Relaxed surfaces of YZr2N3 (P-3m1)

Miller indices refer to the conventional cell with roughly a = 3.3 Å, c = 8.1 Å. A slab's termination, or an adsorbate's site, needn't be the most stable one. Unless it was free, the lattice is the bulk crystal's, which may come from another functional.

A (01-12) slab (12 N, 4 Y and 8 Zr atoms), relaxed in RPBE:
24
Lattice="3.3251 0 0 0 10.0099 0 0 0 22.504" pbc="T T F"
N 1.663 1.803 7.674
N 1.663 5.015 7.744
Y 0 9.99 7.689
N 1.663 8.214 7.759
Zr 0 3.4 7.858
Zr 0 6.627 7.925
N 0 3.407 9.964
N 0 6.667 10.035
N 0 9.903 9.995
Y 1.663 1.624 10.105
Zr 1.663 5.037 10.121
Zr 1.663 8.327 10.144
Y 0 3.347 12.399
Zr 0 6.653 12.36
Zr 0 9.943 12.383
N 1.663 1.563 12.54
N 1.663 5.077 12.509
N 1.663 8.314 12.469
Zr 1.663 1.571 14.646
Zr 1.663 8.354 14.579
N 0 6.767 14.745
N 0 3.167 14.83
Y 1.663 4.99 14.815
N 0 9.965 14.76

A (01-12) slab with O added as an adsorbate (24 N, 1 O, 8 Y and 16 Zr atoms), relaxed in RPBE with the first 24 atoms held:
49
Lattice="6.6503 0 0 0 10.0099 0 0 0 22.504" pbc="T T F"
N 1.663 1.803 6.424
N 4.988 1.803 6.424
Y 0 9.99 6.439
Y 3.325 9.99 6.439
N 1.663 5.015 6.494
N 4.988 5.015 6.494
N 1.663 8.214 6.509
N 4.988 8.214 6.509
Zr 0 3.4 6.608
Zr 3.325 3.4 6.608
Zr 0 6.627 6.675
Zr 3.325 6.627 6.675
N 0 3.407 8.714
N 3.325 3.407 8.714
N 0 9.903 8.745
N 3.325 9.903 8.745
N 0 6.667 8.785
N 3.325 6.667 8.785
Y 1.663 1.624 8.855
Y 4.988 1.624 8.855
Zr 1.663 5.037 8.871
Zr 4.988 5.037 8.871
Zr 1.663 8.327 8.894
Zr 4.988 8.327 8.894
Zr 0 6.618 11.142
Zr 3.325 6.627 11.147
Zr 0 9.938 11.116
Zr 3.325 9.934 11.117
Y 0 3.383 11.217
Y 3.325 3.369 11.186
N 1.659 8.307 11.228
N 4.992 8.307 11.228
N 1.655 1.551 11.29
N 4.995 1.551 11.29
N 1.659 5.089 11.261
N 4.992 5.089 11.262
N 3.325 6.881 13.33
Zr 1.66 8.321 13.331
Zr 4.99 8.321 13.331
Zr 1.668 1.564 13.398
Zr 4.982 1.564 13.398
N 3.325 2.99 13.465
N 0 6.798 13.546
N 0 9.942 13.454
N 3.325 9.941 13.474
N 0 3.082 13.647
Y 1.77 4.968 13.949
Y 4.882 4.968 13.948
O 3.326 5.027 15.345

A (01-12) slab with O added as an adsorbate (24 N, 1 O, 8 Y and 16 Zr atoms), relaxed in RPBE with the first 24 atoms held:
49
Lattice="6.6503 0 0 0 10.0099 0 0 0 22.504" pbc="T T F"
N 1.663 1.803 6.424
N 4.988 1.803 6.424
Y 0 9.99 6.439
Y 3.325 9.99 6.439
N 1.663 5.015 6.494
N 4.988 5.015 6.494
N 1.663 8.214 6.509
N 4.988 8.214 6.509
Zr 0 3.4 6.608
Zr 3.325 3.4 6.608
Zr 0 6.627 6.675
Zr 3.325 6.627 6.675
N 0 3.407 8.714
N 3.325 3.407 8.714
N 0 9.903 8.745
N 3.325 9.903 8.745
N 0 6.667 8.785
N 3.325 6.667 8.785
Y 1.663 1.624 8.855
Y 4.988 1.624 8.855
Zr 1.663 5.037 8.871
Zr 4.988 5.037 8.871
Zr 1.663 8.327 8.894
Zr 4.988 8.327 8.894
Y 0 3.351 11.155
Y 3.325 3.351 11.155
Zr 0.027 6.684 11.156
Zr 3.298 6.684 11.156
N 1.662 8.323 11.189
Zr 0.033 9.911 11.154
Zr 3.292 9.911 11.154
N 4.988 1.548 11.313
N 1.663 1.55 11.306
N 1.663 5.085 11.273
N 4.988 5.086 11.257
N 4.988 8.315 11.254
Zr 1.663 1.586 13.41
Zr 4.988 1.578 13.404
N 3.368 6.741 13.437
N 6.607 6.741 13.436
Zr 4.988 8.327 13.36
N 3.347 9.99 13.466
N 6.628 9.99 13.465
N 0.006 3.161 13.574
N 3.319 3.161 13.574
Y 1.663 4.999 13.602
Y 4.988 4.99 13.58
Zr 1.663 8.332 13.941
O 1.663 8.187 15.735

A (01-12) slab with O added as an adsorbate (24 N, 1 O, 8 Y and 16 Zr atoms), relaxed in RPBE with the first 24 atoms held:
49
Lattice="6.6503 0 0 0 10.0099 0 0 0 22.504" pbc="T T F"
N 1.663 1.803 6.424
N 4.988 1.803 6.424
Y 0 9.99 6.439
Y 3.325 9.99 6.439
N 1.663 5.015 6.494
N 4.988 5.015 6.494
N 1.663 8.214 6.509
N 4.988 8.214 6.509
Zr 0 3.4 6.608
Zr 3.325 3.4 6.608
Zr 0 6.627 6.675
Zr 3.325 6.627 6.675
N 0 3.407 8.714
N 3.325 3.407 8.714
N 0 9.903 8.745
N 3.325 9.903 8.745
N 0 6.667 8.785
N 3.325 6.667 8.785
Y 1.663 1.624 8.855
Y 4.988 1.624 8.855
Zr 1.663 5.037 8.871
Zr 4.988 5.037 8.871
Zr 1.663 8.327 8.894
Zr 4.988 8.327 8.894
Zr 0.031 6.664 11.135
Zr 3.294 6.664 11.135
Y 0.018 3.358 11.177
Y 3.307 3.358 11.177
N 4.988 5.073 11.226
N 4.988 8.323 11.213
Zr 0.035 9.922 11.155
Zr 3.29 9.922 11.155
N 1.663 1.555 11.327
N 4.988 1.552 11.327
N 1.663 5.09 11.284
N 1.663 8.334 11.267
N 3.444 6.742 13.312
N 6.531 6.742 13.312
Zr 4.988 8.315 13.309
Zr 1.663 1.586 13.436
Zr 4.988 1.579 13.417
Y 4.988 4.982 13.536
N 0 9.96 13.516
N 3.325 9.96 13.516
N 0.003 3.159 13.604
N 3.322 3.159 13.604
Y 1.663 5.137 13.821
Zr 1.663 8.233 13.752
O 1.663 7.048 15.253

A (01-12) slab (24 N, 8 Y and 16 Zr atoms), relaxed in RPBE with the first 24 atoms held:
48
Lattice="6.6503 0 0 0 10.0099 0 0 0 22.504" pbc="T T F"
N 1.663 1.803 6.424
N 4.988 1.803 6.424
Y 0 9.99 6.439
Y 3.325 9.99 6.439
N 1.663 5.015 6.494
N 4.988 5.015 6.494
N 1.663 8.214 6.509
N 4.988 8.214 6.509
Zr 0 3.4 6.608
Zr 3.325 3.4 6.608
Zr 0 6.627 6.675
Zr 3.325 6.627 6.675
N 0 3.407 8.714
N 3.325 3.407 8.714
N 0 9.903 8.745
N 3.325 9.903 8.745
N 0 6.667 8.785
N 3.325 6.667 8.785
Y 1.663 1.624 8.855
Y 4.988 1.624 8.855
Zr 1.663 5.037 8.871
Zr 4.988 5.037 8.871
Zr 1.663 8.327 8.894
Zr 4.988 8.327 8.894
Y 0 3.347 11.146
Y 3.325 3.347 11.146
Zr 0 6.655 11.104
Zr 3.325 6.655 11.104
Zr 0 9.944 11.129
Zr 3.325 9.945 11.129
N 1.662 8.315 11.225
N 4.988 8.314 11.224
N 1.663 1.562 11.293
N 4.988 1.562 11.292
N 1.663 5.079 11.263
N 4.988 5.079 11.263
Zr 1.663 8.351 13.332
Zr 4.988 8.351 13.331
Zr 1.663 1.573 13.398
Zr 4.988 1.571 13.398
N 0 6.768 13.501
N 3.325 6.768 13.501
N 0 9.966 13.512
N 3.326 9.966 13.512
N 0 3.165 13.584
N 3.325 3.165 13.584
Y 1.663 4.993 13.566
Y 4.988 4.992 13.566
